Relaxed surfaces of Pd21Ge8 (I41/a)

Miller indices refer to the conventional cell with roughly a = 13.1 Å, c = 10.0 Å. A slab's termination, or an adsorbate's site, needn't be the most stable one. Unless it was free, the lattice is the bulk crystal's, which may come from another functional.

A (101) slab (32 Ge and 84 Pd atoms), relaxed in r2SCAN:
116
Lattice="10.5688 0 0 2.3972 10.2934 0 0 0 30.0821" pbc="T T F"
Pd 7.289 2.935 7.387
Pd 7.169 6.055 7.548
Ge 8.511 0.61 7.697
Pd 10.147 2.393 7.678
Pd 1.077 0.068 7.997
Ge 4.787 5.472 8.09
Pd 5.156 7.965 8.071
Pd 10.097 8.554 8.071
Ge 7.58 8.521 8.234
Pd 6.093 0.582 8.285
Pd 4.533 2.96 8.369
Ge 8.867 4.424 8.559
Pd 10.834 5.842 8.595
Ge 2.012 2.334 8.714
Pd 2.473 7.505 8.811
Pd 3.535 0.439 9.264
Pd 2.643 4.742 9.367
Pd 6.571 4.403 9.662
Pd 11.991 9.956 9.714
Pd 8.181 2.071 9.842
Pd 8.554 6.706 9.79
Pd 10.759 3.434 10.047
Ge 4.029 9.013 10.03
Ge 5.708 2.031 10.347
Ge 10.907 7.765 10.297
Pd 4.633 6.328 10.455
Pd 6.488 8.365 10.548
Pd 9.172 9.535 10.65
Pd 1.172 1.045 10.926
Pd 3.38 2.74 11.142
Pd 11.355 5.647 11.467
Pd 8.699 4.403 11.664
Ge 6.893 6.185 11.675
Pd 2.519 7.73 11.684
Pd 4.611 0.401 11.935
Ge 9.63 1.923 11.877
Ge 3.132 5.057 12.003
Pd 5.694 4.035 12.218
Pd 7.147 1.709 12.438
Pd 9.331 7.249 12.382
Pd 4.59 9.326 12.441
Pd 11.369 9.81 12.384
Pd 1.116 3.332 12.903
Ge 2.712 1.401 13.231
Ge 8.973 9.624 13.243
Pd 6.928 8.175 13.302
Pd 4.72 6.489 13.386
Ge 10.112 5.384 13.816
Pd 0.317 0.755 13.876
Ge 2.769 8.494 14.017
Pd 9.106 3.036 14.127
Pd 3.753 3.778 14.122
Pd 7.488 5.431 14.06
Pd 1.977 5.987 14.139
Pd 4.914 1.228 14.485
Ge 6.559 3.129 14.501
Pd 10.861 8.146 14.52
Pd 7.844 0.636 14.97
Pd 5.122 9.658 15.112
Pd 2.105 2.148 15.562
Ge 6.407 7.165 15.581
Pd 8.052 9.066 15.597
Pd 10.99 4.306 15.943
Pd 5.478 4.862 16.022
Pd 9.213 6.516 15.96
Pd 3.86 7.257 15.955
Ge 10.197 1.799 16.065
Pd 12.649 9.539 16.206
Ge 2.854 4.909 16.266
Pd 8.246 3.804 16.696
Ge 3.993 0.67 16.839
Pd 6.038 2.118 16.78
Ge 10.254 8.892 16.851
Pd 11.85 6.961 17.179
Pd 8.376 0.967 17.641
Pd 5.819 8.584 17.644
Pd 1.597 0.484 17.698
Pd 3.635 3.044 17.7
Pd 7.272 6.258 17.864
Ge 9.834 5.236 18.079
Pd 8.355 9.893 18.147
Ge 3.336 8.37 18.205
Pd 10.447 2.564 18.398
Ge 6.073 4.108 18.407
Pd 4.267 5.891 18.418
Pd 1.611 4.646 18.615
Pd 9.586 7.553 18.94
Pd 11.794 9.249 19.156
Pd 3.794 0.758 19.432
Pd 6.479 1.928 19.534
Pd 8.333 3.966 19.627
Ge 7.259 8.263 19.735
Ge 2.059 2.529 19.785
Pd 2.207 6.859 20.035
Ge 8.937 1.28 20.052
Pd 4.785 8.223 20.24
Pd 4.412 3.587 20.292
Pd 0.975 0.338 20.368
Pd 6.395 5.89 20.42
Pd 10.323 5.552 20.715
Pd 9.431 9.854 20.818
Pd 10.494 2.788 21.271
Ge 10.954 7.959 21.368
Pd 2.132 4.452 21.487
Ge 4.099 5.869 21.523
Pd 8.433 7.333 21.713
Ge 5.386 1.772 21.848
Pd 6.873 9.712 21.797
Pd 2.869 1.74 22.012
Pd 7.81 2.328 22.011
Ge 8.179 4.822 21.992
Pd 11.889 10.226 22.085
Pd 2.819 7.9 22.404
Ge 4.455 9.683 22.385
Pd 5.797 4.239 22.534
Pd 5.677 7.359 22.696

A (101) slab (32 Ge and 84 Pd atoms), relaxed in r2SCAN:
116
Lattice="10.5688 0 0 2.3972 10.2934 0 0 0 29.968" pbc="T T F"
Pd 8.268 6.705 7.491
Pd 5.615 9.246 7.606
Ge 12.048 10.013 7.647
Pd 9.312 4.155 7.758
Pd 3.063 8.113 7.832
Pd 4.692 1.169 7.967
Ge 3.714 5.698 8.028
Ge 8.044 9.063 8.049
Pd 3.041 3.35 8.203
Pd 10.577 8.145 8.156
Pd 1.271 0.768 8.319
Pd 6.872 2.825 8.298
Pd 11.812 5.668 8.392
Pd 9.301 1.687 8.996
Ge 11.288 3.208 8.956
Pd 5.733 6.964 8.974
Ge 7.391 5.075 9.069
Pd 7.109 0.146 9.472
Pd 4.984 4.443 9.848
Ge 4.364 9.189 9.805
Ge 5.3 1.971 10.122
Pd 8.609 7.62 10.095
Pd 12.298 9.279 10.083
Pd 6.797 9.726 10.24
Pd 9.639 4.993 10.3
Pd 3.194 6.808 10.275
Pd 2.828 1.667 10.398
Ge 11.195 7.004 10.379
Pd 2.009 4.324 10.83
Pd 7.551 3.056 10.975
Pd 10.443 2.523 11.372
Pd 6.939 5.889 11.398
Ge 8.762 0.714 11.501
Pd 1.109 0.041 11.898
Pd 5.219 8.028 11.917
Ge 4.472 5.544 12.03
Pd 10.25 8.686 12.022
Pd 6.224 0.733 12.101
Pd 4.492 3.013 12.279
Ge 7.673 8.64 12.286
Pd 10.837 5.914 12.605
Ge 2.052 2.383 12.699
Ge 8.812 4.436 12.666
Pd 2.44 7.644 12.777
Pd 3.632 0.458 13.19
Pd 2.596 4.756 13.519
Pd 8.16 2.143 13.637
Pd 6.461 4.387 13.627
Pd 8.466 6.74 13.673
Pd 12.018 10.123 13.727
Pd 10.721 3.407 13.965
Ge 4.081 9.034 14.005
Ge 5.725 1.977 14.296
Pd 4.646 6.381 14.349
Ge 10.914 7.898 14.337
Pd 9.106 9.632 14.479
Pd 6.475 8.402 14.558
Pd 1.303 1.073 14.833
Pd 3.491 2.733 15.135
Pd 11.285 5.697 15.41
Pd 8.655 4.468 15.489
Ge 6.846 6.202 15.631
Pd 2.545 7.719 15.619
Ge 9.638 1.829 15.672
Pd 4.642 0.4 16.003
Ge 3.111 5.066 15.963
Pd 5.743 3.976 16.241
Pd 7.203 1.663 16.331
Pd 9.294 7.359 16.295
Pd 11.3 9.712 16.341
Pd 4.596 9.343 16.449
Pd 1.162 3.348 16.778
Pd 4.752 6.456 17.191
Ge 2.743 1.423 17.269
Ge 8.949 9.663 17.302
Pd 6.923 8.185 17.363
Pd 0.302 0.794 17.689
Ge 10.088 5.459 17.682
Pd 9.139 3.073 17.867
Pd 7.51 5.413 17.946
Ge 2.72 8.556 17.938
Pd 3.686 3.765 18.07
Pd 1.973 6.071 18.051
Ge 6.602 3.092 18.467
Pd 4.921 1.283 18.596
Pd 10.821 8.21 18.57
Pd 7.813 0.75 18.993
Pd 5.183 9.775 19.138
Pd 1.966 2.14 19.57
Ge 6.565 7.096 19.589
Pd 10.964 4.374 19.728
Pd 3.997 7.291 19.693
Pd 8.122 9.106 19.668
Ge 10.063 1.835 19.846
Pd 5.462 4.82 19.885
Pd 9.152 6.48 19.873
Pd 12.777 9.657 20.12
Ge 2.827 4.91 20.163
Pd 8.255 3.661 20.496
Ge 10.37 9.024 20.899
Ge 4.075 0.598 21.012
Pd 6.063 2.12 20.972
Pd 12.028 7.136 20.994
Pd 3.523 3.039 21.649
Pd 5.948 8.432 21.576
Pd 8.491 0.981 21.67
Pd 1.754 0.456 21.765
Pd 7.183 5.954 21.812
Ge 9.717 5.037 21.919
Ge 3.477 8.401 21.94
Pd 10.671 2.637 22.001
Pd 4.129 5.986 22.136
Pd 8.449 9.945 22.21
Ge 5.713 4.087 22.321
Pd 1.577 4.853 22.362
Pd 9.492 7.394 22.477

A (100) slab (32 Ge and 84 Pd atoms), relaxed in r2SCAN with the first 42 atoms held:
116
Lattice="10.0669 0 0 0 13.1427 0 0 0 26.3891" pbc="T T F"
Pd 3.666 6.178 10.865
Pd 6.401 12.749 10.865
Pd 3.775 3.286 11.053
Pd 6.292 9.857 11.053
Pd 3.666 0.394 11.24
Pd 6.401 6.965 11.24
Pd 7.771 4.461 11.753
Pd 2.296 11.032 11.753
Pd 1.549 4.699 12.132
Pd 8.518 11.27 12.132
Pd 0.731 0.042 12.25
Pd 9.846 2.585 12.228
Pd 9.336 6.614 12.25
Pd 0.221 9.156 12.228
Ge 8.285 0.615 12.325
Ge 5.323 4.911 12.312
Ge 1.781 7.186 12.325
Ge 4.744 11.482 12.312
Pd 6.001 2.206 12.466
Pd 4.066 8.777 12.466
Ge 2.227 2.026 12.678
Ge 7.84 8.597 12.678
Ge 9.332 4.558 13.723
Pd 3.64 6.208 13.711
Ge 0.735 11.129 13.723
Pd 6.427 12.78 13.711
Pd 3.885 3.473 13.945
Pd 6.182 10.045 13.945
Pd 3.91 0.627 13.975
Pd 6.156 7.198 13.975
Pd 6.82 4.483 14.296
Pd 3.247 11.054 14.296
Pd 8.281 2.089 14.381
Pd 1.786 8.66 14.381
Pd 1.149 3.098 14.732
Pd 1.123 5.944 14.701
Pd 8.918 9.669 14.732
Pd 8.944 12.516 14.701
Pd 1.394 0.363 14.965
Ge 5.769 2.013 14.953
Pd 8.673 6.934 14.965
Ge 4.298 8.584 14.953
Ge 5.755 4.507 7.294
Ge 4.312 11.078 7.294
Pd 1.518 6.336 7.401
Pd 8.549 12.907 7.401
Pd 1.036 3.532 7.504
Pd 9.031 10.103 7.504
Pd 1 0.723 7.654
Pd 6.622 2.127 7.692
Pd 8.185 4.557 7.69
Pd 9.067 7.295 7.654
Pd 3.445 8.698 7.692
Pd 1.882 11.128 7.69
Ge 9.101 2.146 8.115
Ge 0.966 8.717 8.115
Pd 3.849 3.066 8.193
Pd 3.991 5.926 8.171
Pd 6.218 9.637 8.193
Pd 6.075 12.497 8.171
Pd 3.568 0.286 8.382
Pd 6.499 6.857 8.382
Ge 2.207 4.575 9.372
Ge 7.86 11.146 9.372
Ge 5.287 1.603 9.706
Pd 5.97 4.316 9.736
Ge 4.78 8.175 9.706
Pd 4.097 10.887 9.736
Ge 8.351 6.017 9.774
Ge 1.716 12.588 9.774
Pd 9.766 3.982 9.862
Pd 0.301 10.553 9.862
Pd 0.759 6.54 9.957
Pd 9.308 13.111 9.957
Pd 1.564 1.953 10.079
Pd 8.503 8.525 10.079
Pd 7.733 2.106 10.269
Pd 2.334 8.678 10.269
Ge 2.819 4.576 15.977
Ge 7.248 11.148 15.977
Pd 9.016 4.333 16.204
Pd 1.051 10.905 16.204
Ge 9.792 1.624 16.405
Ge 6.864 5.934 16.424
Pd 4.334 6.512 16.375
Ge 0.275 8.195 16.405
Ge 3.203 12.505 16.424
Pd 5.733 13.083 16.375
Pd 3.482 1.878 16.469
Pd 5.312 3.969 16.492
Pd 6.585 8.45 16.469
Pd 4.755 10.54 16.492
Pd 7.29 2.109 16.897
Pd 2.777 8.68 16.897
Pd 1.337 6.174 17.535
Pd 8.73 12.745 17.535
Pd 1.304 3.315 17.588
Pd 8.763 9.886 17.588
Pd 1.389 0.452 17.96
Pd 8.678 7.023 17.96
Pd 7.302 4.491 18.443
Pd 2.765 11.062 18.443
Pd 3.608 4.694 18.523
Pd 6.459 11.265 18.523
Pd 4.281 0.108 18.693
Ge 9.682 4.772 18.677
Pd 5.786 6.68 18.693
Ge 0.385 11.343 18.677
Ge 6.797 0.569 18.848
Pd 9.126 2.242 18.827
Ge 3.27 7.14 18.848
Pd 0.941 8.814 18.827
Pd 5.456 2.602 18.918
Pd 4.611 9.174 18.918
Ge 3.035 2.203 18.99
Ge 7.032 8.774 18.99

A (110) slab (32 Ge and 84 Pd atoms), relaxed in r2SCAN with the first 60 atoms held:
116
Lattice="10.0669 0 0 5.0335 9.2933 0 0 0 32.5019" pbc="T T F"
Pd 13.707 7.157 11.422
Pd 5.254 3.65 11.787
Pd 9.099 4.086 11.886
Ge 2.806 4.363 11.863
Pd 11.19 6.27 11.935
Pd 1.258 2.323 12.122
Pd 6.156 7.67 12.309
Ge 2.806 0.284 12.381
Pd 9.099 0.561 12.358
Pd 5.254 0.997 12.457
Pd 8.673 6.783 12.822
Ge 6.815 5.112 13.111
Pd 7.33 2.659 13.448
Pd 4.303 5.463 13.569
Pd 11.853 8.417 13.629
Pd 3.485 2.559 13.885
Pd 11.435 4.501 14.034
Ge 14.365 7.959 13.98
Ge 9.778 2.582 14.162
Pd 1.149 0.411 14.3
Pd 8.918 8.882 14.591
Ge 10.356 6.711 14.729
Ge 5.769 1.335 14.91
Pd 8.699 4.792 14.856
Pd 6.582 6.734 15.006
Pd 8.281 0.876 15.262
Pd 5.764 3.83 15.322
Pd 12.804 6.635 15.442
Ge 3.252 4.182 15.78
Pd 1.394 2.51 16.069
Pd 4.813 8.296 16.433
Pd 11.035 8.732 16.533
Ge 7.261 9.01 16.51
Pd 3.91 1.623 16.582
Pd 8.809 6.97 16.769
Pd 8.944 3.023 16.955
Ge 7.261 4.93 17.027
Pd 11.035 5.207 17.004
Pd 4.813 5.644 17.104
Pd 6.427 2.137 17.469
Ge 8.285 0.465 17.757
Pd 12.804 7.305 18.095
Pd 0.731 0.817 18.216
Pd 3.247 3.77 18.275
Pd 6.582 7.206 18.531
Ge 10.802 3.312 18.627
Pd 8.699 9.148 18.681
Ge 10.356 7.228 18.808
Pd 8.918 5.058 18.946
Pd 6.182 4.236 19.238
Ge 4.744 2.065 19.376
Pd 6.401 0.146 19.503
Ge 4.298 5.981 19.557
Pd 8.518 2.087 19.653
Pd 11.853 5.523 19.908
Pd 14.37 8.477 19.968
Pd 2.296 1.988 20.089
Ge 6.815 8.828 20.427
Pd 8.673 7.157 20.715
Pd 10.287 3.65 21.08
Pd 9.939 8.299 7.143
Ge 12.329 8.886 7.377
Pd 8.676 1.593 7.599
Pd 13.626 6.799 7.594
Pd 5.674 8.787 7.59
Ge 12.288 4.638 7.727
Pd 10.029 5.591 7.707
Pd 4.003 2.937 7.778
Pd 6.009 5.38 7.871
Pd 1.307 2.216 8.144
Ge 3.198 0.52 8.23
Pd 7.843 7.3 8.614
Pd 5.763 0.911 8.846
Pd 8.37 3.901 9.007
Ge 5.914 3.393 9.277
Pd 11.512 7.246 9.302
Ge 5.335 7.196 9.49
Pd 13.718 9.088 9.524
Pd 3.88 5 9.689
Pd 11.21 4.247 9.98
Ge 9.759 2.076 10.058
Pd 1.414 0.144 10.203
Ge 9.345 6.004 10.152
Pd 3.482 2.024 10.389
Pd 6.878 5.59 10.645
Pd 9.281 8.502 10.616
Pd 7.328 2.008 10.779
Ge 11.807 8.844 11.154
Pd 4.068 4.032 21.129
Ge 7.858 4.372 21.142
Pd 6.14 6.291 21.231
Pd 6.318 2.317 21.417
Pd 4.08 0.506 21.643
Pd 11.125 7.707 21.583
Ge 7.847 0.245 21.707
Pd 10.326 1.018 21.681
Pd 13.61 6.76 22.008
Ge 11.789 5.07 22.49
Pd 2.334 2.624 22.753
Pd 9.323 5.546 22.868
Pd 6.84 8.427 22.946
Pd 6.437 4.458 23.247
Pd 8.564 2.299 23.311
Ge 4.765 2.54 23.465
Pd 6.227 0.403 23.601
Ge 9.424 7.991 23.584
Ge 5.294 6.637 23.784
Pd 14.104 8.8 23.831
Pd 3.685 4.76 24.014
Ge 0.815 1.25 24.151
Pd 11.66 6.872 24.154
Pd 3.381 0.769 24.484
Pd 10.683 3.768 24.521
Pd 7.624 6.542 24.736
Ge 8.31 4.178 24.907
Pd 6.511 2.55 25.217
